Relaxed crystal structures

SrY3HfN5 (P3m1), relaxed in r2SCAN:
{"group": "P3m1", "cell": {"a": 3.407, "c": 14.578}, "sites": [["Sr", "1a", 0, 0, 0], ["Y", "1b", "1/3", "2/3", 0.2005], ["Y", "1b", "1/3", "2/3", 0.794], ["Y", "1c", "2/3", "1/3", 0.3973], ["Hf", "1a", 0, 0, 0.5928], ["N", "1a", 0, 0, 0.3146], ["N", "1b", "1/3", "2/3", 0.5103], ["N", "1c", "2/3", "1/3", 0.1179], ["N", "1c", "2/3", "1/3", 0.6678], ["N", "1c", "2/3", "1/3", 0.8727]]}

SrY3HfN5 (R3m), relaxed in r2SCAN:
{"group": "R3m", "cell": {"a": 3.42, "c": 43.292}, "sites": [["Sr", "3a", 0, 0, 0], ["Hf", "3a", 0, 0, 0.4028], ["Y", "3a", 0, 0, 0.8015], ["Y", "3a", 0, 0, 0.2007], ["Y", "3a", 0, 0, 0.5998], ["N", "3a", 0, 0, 0.7124], ["N", "3a", 0, 0, 0.0989], ["N", "3a", 0, 0, 0.4977], ["N", "3a", 0, 0, 0.8968], ["N", "3a", 0, 0, 0.296]]}

SrY3HfN5 (C2/m), relaxed in r2SCAN:
{"group": "C2/m", "cell": {"a": 24.664, "b": 3.409, "c": 6.983, "beta": 98.21}, "sites": [["Y", "2a", 0, 0, 0], ["Y", "2c", 0, 0, 0.5], ["Sr", "4i", 0.5997, 0, 0.2999], ["Hf", "4i", 0.5993, 0, 0.7994], ["Y", "4i", 0.1991, 0, 0.0972], ["Y", "4i", 0.1998, 0, 0.6011], ["N", "4i", 0.4924, 0, 0.2457], ["N", "4i", 0.0998, 0, 0.0139], ["N", "4i", 0.0992, 0, 0.5867], ["N", "4i", 0.7036, 0, 0.3471], ["N", "4i", 0.6959, 0, 0.8491]]}

SrY6HfN8 (Fm-3m), relaxed in r2SCAN:
{"group": "Fm-3m", "cell": {"a": 9.771}, "sites": [["Hf", "4a", 0, 0, 0], ["Sr", "4b", 0.5, 0.5, 0.5], ["Y", "24d", 0, 0.25, 0.25], ["N", "24e", 0.2323, 0, 0], ["N", "8c", 0.25, 0.25, 0.25]]}

SrY3HfN5 (Immm), relaxed in r2SCAN:
{"group": "Immm", "cell": {"a": 6.844, "b": 6.956, "c": 48.796}, "sites": [["Sr", "2a", 0, 0, 0], ["Hf", "4i", 0, 0, 0.1001], ["Sr", "4i", 0, 0, 0.1999], ["Hf", "4i", 0, 0, 0.3], ["Sr", "4i", 0, 0, 0.4001], ["Hf", "2c", 0.5, 0.5, 0], ["Sr", "2b", 0, 0.5, 0.5], ["Hf", "4j", 0.5, 0, 0.0993], ["Y", "4j", 0.5, 0, 0.1999], ["Y", "4j", 0.5, 0, 0.3002], ["Sr", "4j", 0.5, 0, 0.4003], ["Hf", "2d", 0.5, 0, 0.5], ["Y", "16o", 0.2496, 0.2502, 0.0499], ["Y", "16o", 0.2513, 0.2496, 0.1498], ["Y", "8k", 0.25, 0.25, 0.25], ["N", "8n", 0.2502, 0.2842, 0], ["N", "16o", 0.2516, 0.2145, 0.0998], ["N", "16o", 0.2685, 0.267, 0.1999], ["N", "4i", 0, 0, 0.0533], ["N", "4i", 0, 0, 0.1459], ["N", "4i", 0, 0, 0.2536], ["N", "4i", 0, 0, 0.3468], ["N", "4i", 0, 0, 0.4537], ["N", "4j", 0.5, 0, 0.0537], ["N", "4j", 0.5, 0, 0.1486], ["N", "4j", 0.5, 0, 0.2496], ["N", "4j", 0.5, 0, 0.3482], ["N", "4j", 0.5, 0, 0.4537]]}

SrY3HfN5 (P21/m), relaxed in r2SCAN:
{"group": "P2_1/m", "cell": {"a": 6.976, "b": 3.414, "c": 48.785, "beta": 91.58}, "sites": [["Sr", "2e", 0.1164, 0.25, 0.0248], ["Hf", "2e", 0.6166, 0.25, 0.0248], ["Sr", "2e", 0.3492, 0.75, 0.0744], ["Hf", "2e", 0.8487, 0.75, 0.0744], ["Sr", "2e", 0.581, 0.25, 0.1239], ["Hf", "2e", 0.0812, 0.25, 0.1239], ["Sr", "2e", 0.8195, 0.75, 0.1729], ["Hf", "2e", 0.3169, 0.75, 0.1735], ["Y", "2e", 0.0734, 0.25, 0.2235], ["Y", "2e", 0.5711, 0.25, 0.2234], ["Y", "2e", 0.3312, 0.75, 0.2739], ["Y", "2e", 0.8314, 0.75, 0.2737], ["Y", "2e", 0.5908, 0.25, 0.3241], ["Y", "2e", 0.0908, 0.25, 0.3241], ["Y", "2e", 0.8505, 0.75, 0.3743], ["Y", "2e", 0.3505, 0.75, 0.3743], ["Y", "2e", 0.1103, 0.25, 0.4246], ["Y", "2e", 0.6102, 0.25, 0.4246], ["Y", "2e", 0.3701, 0.75, 0.4749], ["Y", "2e", 0.8701, 0.75, 0.4749], ["N", "2e", 0.4014, 0.75, 0.0212], ["N", "2e", 0.8318, 0.75, 0.0283], ["N", "2e", 0.6341, 0.25, 0.0707], ["N", "2e", 0.0649, 0.25, 0.0782], ["N", "2e", 0.866, 0.75, 0.12], ["N", "2e", 0.2923, 0.75, 0.1277], ["N", "2e", 0.0964, 0.25, 0.1714], ["N", "2e", 0.522, 0.25, 0.1754], ["N", "2e", 0.3179, 0.75, 0.2217], ["N", "2e", 0.8236, 0.75, 0.2252], ["N", "2e", 0.5782, 0.25, 0.2739], ["N", "2e", 0.0834, 0.25, 0.2736], ["N", "2e", 0.841, 0.75, 0.3242], ["N", "2e", 0.3405, 0.75, 0.3239], ["N", "2e", 0.1007, 0.25, 0.3743], ["N", "2e", 0.6003, 0.25, 0.3743], ["N", "2e", 0.3603, 0.75, 0.4246], ["N", "2e", 0.8603, 0.75, 0.4246], ["N", "2e", 0.6201, 0.25, 0.4749], ["N", "2e", 0.1201, 0.25, 0.4749]]}

SrY3HfN5 (P21/m), relaxed in r2SCAN:
{"group": "P2_1/m", "cell": {"a": 6.085, "b": 3.416, "c": 55.935, "beta": 88.88}, "sites": [["Sr", "2e", 0.0682, 0.25, 0.0246], ["Hf", "2e", 0.5675, 0.75, 0.0246], ["Sr", "2e", 0.2037, 0.75, 0.0738], ["Hf", "2e", 0.7047, 0.25, 0.0737], ["Sr", "2e", 0.3407, 0.25, 0.123], ["Hf", "2e", 0.8384, 0.75, 0.123], ["Sr", "2e", 0.4786, 0.75, 0.1717], ["Hf", "2e", 0.9803, 0.25, 0.1721], ["Y", "2e", 0.6402, 0.25, 0.2224], ["Y", "2e", 0.132, 0.75, 0.2217], ["Y", "2e", 0.7901, 0.75, 0.2727], ["Y", "2e", 0.2895, 0.25, 0.2725], ["Y", "2e", 0.9467, 0.25, 0.3232], ["Y", "2e", 0.4467, 0.75, 0.3231], ["Y", "2e", 0.1047, 0.75, 0.3737], ["Y", "2e", 0.6044, 0.25, 0.3737], ["Y", "2e", 0.2626, 0.25, 0.4242], ["Y", "2e", 0.7627, 0.75, 0.4242], ["Y", "2e", 0.4209, 0.75, 0.4747], ["Y", "2e", 0.9208, 0.25, 0.4747], ["N", "2e", 0.704, 0.25, 0.0016], ["N", "2e", 0.4333, 0.25, 0.0473], ["N", "2e", 0.8383, 0.75, 0.051], ["N", "2e", 0.5666, 0.75, 0.0968], ["N", "2e", 0.9774, 0.25, 0.0998], ["N", "2e", 0.7077, 0.25, 0.1452], ["N", "2e", 0.1045, 0.75, 0.1501], ["N", "2e", 0.8176, 0.75, 0.1967], ["N", "2e", 0.2614, 0.25, 0.1967], ["N", "2e", 0.9514, 0.25, 0.2478], ["N", "2e", 0.4625, 0.75, 0.2468], ["N", "2e", 0.1182, 0.75, 0.2977], ["N", "2e", 0.6147, 0.25, 0.298], ["N", "2e", 0.2743, 0.25, 0.3485], ["N", "2e", 0.7757, 0.75, 0.3483], ["N", "2e", 0.4337, 0.75, 0.3989], ["N", "2e", 0.9331, 0.25, 0.399], ["N", "2e", 0.5916, 0.25, 0.4495], ["N", "2e", 0.0918, 0.75, 0.4495], ["N", "2e", 0.7501, 0.75, 0.5]]}

SrY3HfN5 (P4/nmm), relaxed in r2SCAN:
{"group": "P4/nmm", "origin": 2, "cell": {"a": 3.672, "c": 23.238}, "sites": [["N", "2a", 0.75, 0.25, 0], ["Hf", "2c", 0.25, 0.25, 0.0402], ["N", "2c", 0.25, 0.25, 0.1286], ["Sr", "2c", 0.25, 0.25, 0.8615], ["Y", "2c", 0.25, 0.25, 0.2445], ["N", "2c", 0.25, 0.25, 0.7536], ["N", "2c", 0.25, 0.25, 0.3454], ["Y", "2c", 0.25, 0.25, 0.6538], ["Y", "2c", 0.25, 0.25, 0.4487], ["N", "2c", 0.25, 0.25, 0.5509]]}

SrY3HfN5 (P21/m), relaxed in r2SCAN+rVV10:
{"group": "P2_1/m", "cell": {"a": 6.959, "b": 3.405, "c": 48.662, "beta": 91.59}, "sites": [["Sr", "2e", 0.1164, 0.25, 0.0248], ["Hf", "2e", 0.6166, 0.25, 0.0248], ["Sr", "2e", 0.3491, 0.75, 0.0744], ["Hf", "2e", 0.8489, 0.75, 0.0744], ["Sr", "2e", 0.5809, 0.25, 0.1239], ["Hf", "2e", 0.0814, 0.25, 0.1239], ["Sr", "2e", 0.8189, 0.75, 0.1729], ["Hf", "2e", 0.3169, 0.75, 0.1735], ["Y", "2e", 0.0732, 0.25, 0.2234], ["Y", "2e", 0.5713, 0.25, 0.2234], ["Y", "2e", 0.3312, 0.75, 0.2738], ["Y", "2e", 0.8315, 0.75, 0.2737], ["Y", "2e", 0.5909, 0.25, 0.324], ["Y", "2e", 0.0909, 0.25, 0.324], ["Y", "2e", 0.8506, 0.75, 0.3743], ["Y", "2e", 0.3506, 0.75, 0.3743], ["Y", "2e", 0.1104, 0.25, 0.4246], ["Y", "2e", 0.6103, 0.25, 0.4246], ["Y", "2e", 0.3701, 0.75, 0.4749], ["Y", "2e", 0.8701, 0.75, 0.4749], ["N", "2e", 0.4012, 0.75, 0.0213], ["N", "2e", 0.832, 0.75, 0.0283], ["N", "2e", 0.6339, 0.25, 0.0707], ["N", "2e", 0.0651, 0.25, 0.0781], ["N", "2e", 0.8658, 0.75, 0.1201], ["N", "2e", 0.2925, 0.75, 0.1277], ["N", "2e", 0.0961, 0.25, 0.1714], ["N", "2e", 0.5224, 0.25, 0.1753], ["N", "2e", 0.318, 0.75, 0.2217], ["N", "2e", 0.8236, 0.75, 0.2251], ["N", "2e", 0.5784, 0.25, 0.2738], ["N", "2e", 0.0834, 0.25, 0.2736], ["N", "2e", 0.8411, 0.75, 0.3241], ["N", "2e", 0.3406, 0.75, 0.3239], ["N", "2e", 0.1008, 0.25, 0.3743], ["N", "2e", 0.6004, 0.25, 0.3743], ["N", "2e", 0.3603, 0.75, 0.4246], ["N", "2e", 0.8604, 0.75, 0.4246], ["N", "2e", 0.6201, 0.25, 0.4749], ["N", "2e", 0.1201, 0.25, 0.4749]]}

SrY3HfN5 (P2/m), relaxed in r2SCAN:
{"group": "P2/m", "cell": {"a": 5.915, "b": 3.41, "c": 57.543, "beta": 89.99}, "sites": [["Hf", "1a", 0, 0, 0], ["Hf", "1e", 0.5, 0.5, 0], ["N", "2m", 0.3334, 0, 0.02], ["N", "2n", 0.8333, 0.5, 0.0201], ["Sr", "2m", 0.6666, 0, 0.0509], ["Sr", "2n", 0.1669, 0.5, 0.0509], ["N", "2m", 0.3309, 0, 0.0817], ["N", "2n", 0.8353, 0.5, 0.0819], ["Hf", "2m", 0.0016, 0, 0.1017], ["Hf", "2n", 0.5013, 0.5, 0.102], ["N", "2m", 0.6636, 0, 0.1216], ["N", "2n", 0.1692, 0.5, 0.1221], ["Sr", "2m", 0.3326, 0, 0.1527], ["Sr", "2n", 0.8347, 0.5, 0.1528], ["N", "2m", 0.691, 0, 0.1833], ["N", "2n", 0.1489, 0.5, 0.1843], ["Hf", "2m", -0.0056, 0, 0.2032], ["Y", "2n", 0.4997, 0.5, 0.2041], ["N", "2m", 0.326, 0, 0.2286], ["N", "2n", 0.8433, 0.5, 0.2277], ["Y", "2m", 0.6678, 0, 0.2529], ["Y", "2n", 0.1664, 0.5, 0.2526], ["N", "2m", -0.0014, 0, 0.2776], ["N", "2n", 0.503, 0.5, 0.2773], ["Y", "2m", 0.3337, 0, 0.3022], ["Y", "2n", 0.8342, 0.5, 0.3022], ["N", "2m", 0.6666, 0, 0.327], ["N", "2n", 0.1679, 0.5, 0.3268], ["Y", "2m", 0.0004, 0, 0.3517], ["Y", "2n", 0.5005, 0.5, 0.3516], ["N", "2m", 0.3335, 0, 0.3764], ["N", "2n", 0.834, 0.5, 0.3763], ["Y", "2m", 0.6669, 0, 0.4011], ["Y", "2n", 0.1671, 0.5, 0.4011], ["N", "2m", 0.0001, 0, 0.4258], ["N", "2n", 0.5003, 0.5, 0.4258], ["Y", "2m", 0.3335, 0, 0.4506], ["Y", "2n", 0.8335, 0.5, 0.4505], ["N", "2m", 0.6667, 0, 0.4753], ["N", "2n", 0.1668, 0.5, 0.4753], ["Y", "1c", 0, 0, 0.5], ["Y", "1h", 0.5, 0.5, 0.5]]}

SrY3HfN5 (C2/c), relaxed in r2SCAN:
{"group": "C2/c", "cell": {"a": 28.903, "b": 6.873, "c": 5.925, "beta": 97.85}, "sites": [["Sr", "8f", 0.2498, 0.1248, 0.2542], ["Y", "8f", 0.0494, 0.3738, 0.9495], ["Y", "8f", 0.0499, 0.124, 0.4504], ["Y", "8f", 0.1473, 0.3731, 0.3493], ["Hf", "8f", 0.1487, 0.1261, 0.8553], ["N", "4e", 0, 0.3752, 0.25], ["N", "4e", 0, 0.874, 0.25], ["N", "8f", 0.0984, 0.3656, 0.6562], ["N", "8f", 0.0994, 0.1202, 0.1415], ["N", "8f", 0.1866, 0.1094, 0.5553], ["N", "8f", 0.1891, 0.3555, 0.0272]]}

SrY3HfN5 (P21/m), relaxed in r2SCAN:
{"group": "P2_1/m", "cell": {"a": 5.96, "b": 3.417, "c": 14.447, "beta": 97.86}, "sites": [["Sr", "2e", 0.2519, 0.25, -0.0002], ["N", "2e", 0.9327, 0.25, 0.1215], ["N", "2e", 0.48, 0.75, 0.127], ["Hf", "2e", 0.658, 0.25, 0.2023], ["Y", "2e", 0.1538, 0.75, 0.2055], ["N", "2e", 0.3594, 0.25, 0.3039], ["N", "2e", 0.8415, 0.75, 0.3006], ["Y", "2e", 0.0503, 0.25, 0.4013], ["Y", "2e", 0.5512, 0.75, 0.4001], ["N", "2e", 0.7544, 0.25, 0.5011]]}
